Relaxed structures: Y4Ir3Au

A uniaxial stress strained Y4Ir3Au along [100]. Positive strain is tensile. Indices refer to the conventional cell of the ordered crystal (P4/mmm). The atoms and the rest of the lattice relaxed, so that the only stress is the imposed one.

Y4Ir3Au (P4/mmm), +1% uniaxial strain along [100], relaxed in r2SCAN (VASP):
{"group": "Pmmm", "cell": {"a": 3.387, "b": 3.431, "c": 14.306}, "sites": [["Au", "1h", 0.5, 0.5, 0.5], ["Ir", "1f", 0.5, 0.5, 0], ["Ir", "2t", 0.5, 0.5, 0.2444], ["Y", "2q", 0, 0, 0.1204], ["Y", "2q", 0, 0, 0.3619]]}

Y4Ir3Au (P4/mmm), +1% uniaxial strain along [100], relaxed in PBEsol (VASP):
{"group": "Pmmm", "cell": {"a": 3.356, "b": 3.401, "c": 14.119}, "sites": [["Au", "1h", 0.5, 0.5, 0.5], ["Ir", "1f", 0.5, 0.5, 0], ["Ir", "2t", 0.5, 0.5, 0.2443], ["Y", "2q", 0, 0, 0.1206], ["Y", "2q", 0, 0, 0.3623]]}

Y4Ir3Au (P4/mmm), +2% uniaxial strain along [100], relaxed in r2SCAN (VASP):
{"group": "Pmmm", "cell": {"a": 3.379, "b": 3.465, "c": 14.209}, "sites": [["Au", "1h", 0.5, 0.5, 0.5], ["Ir", "1f", 0.5, 0.5, 0], ["Ir", "2t", 0.5, 0.5, 0.2444], ["Y", "2q", 0, 0, 0.1205], ["Y", "2q", 0, 0, 0.3622]]}

Y4Ir3Au (P4/mmm), +2% uniaxial strain along [100], relaxed in PBEsol (VASP):
{"group": "Pmmm", "cell": {"a": 3.347, "b": 3.435, "c": 14.031}, "sites": [["Au", "1h", 0.5, 0.5, 0.5], ["Ir", "1f", 0.5, 0.5, 0], ["Ir", "2t", 0.5, 0.5, 0.2443], ["Y", "2q", 0, 0, 0.1207], ["Y", "2q", 0, 0, 0.3625]]}

Y4Ir3Au (P4/mmm), +3% uniaxial strain along [100], relaxed in r2SCAN (VASP):
{"group": "Pmmm", "cell": {"a": 3.371, "b": 3.499, "c": 14.122}, "sites": [["Au", "1h", 0.5, 0.5, 0.5], ["Ir", "1f", 0.5, 0.5, 0], ["Ir", "2t", 0.5, 0.5, 0.2444], ["Y", "2q", 0, 0, 0.1206], ["Y", "2q", 0, 0, 0.3623]]}

Y4Ir3Au (P4/mmm), +3% uniaxial strain along [100], relaxed in PBEsol (VASP):
{"group": "Pmmm", "cell": {"a": 3.337, "b": 3.468, "c": 13.957}, "sites": [["Au", "1h", 0.5, 0.5, 0.5], ["Ir", "1f", 0.5, 0.5, 0], ["Ir", "2t", 0.5, 0.5, 0.2443], ["Y", "2q", 0, 0, 0.1207], ["Y", "2q", 0, 0, 0.3625]]}

Y4Ir3Au (P4/mmm), +3% uniaxial strain along [100], other dimensions held, relaxed in r2SCAN (VASP):
{"group": "Pmmm", "cell": {"a": 3.397, "b": 3.499, "c": 14.371}, "sites": [["Au", "1h", 0.5, 0.5, 0.5], ["Ir", "1f", 0.5, 0.5, 0], ["Ir", "2t", 0.5, 0.5, 0.2441], ["Y", "2q", 0, 0, 0.1201], ["Y", "2q", 0, 0, 0.361]]}

Y4Ir3Au (P4/mmm), +3% uniaxial strain along [100], other dimensions held, relaxed in PBEsol (VASP):
{"group": "Pmmm", "cell": {"a": 3.367, "b": 3.468, "c": 14.189}, "sites": [["Au", "1h", 0.5, 0.5, 0.5], ["Ir", "1f", 0.5, 0.5, 0], ["Ir", "2t", 0.5, 0.5, 0.244], ["Y", "2q", 0, 0, 0.1203], ["Y", "2q", 0, 0, 0.3613]]}
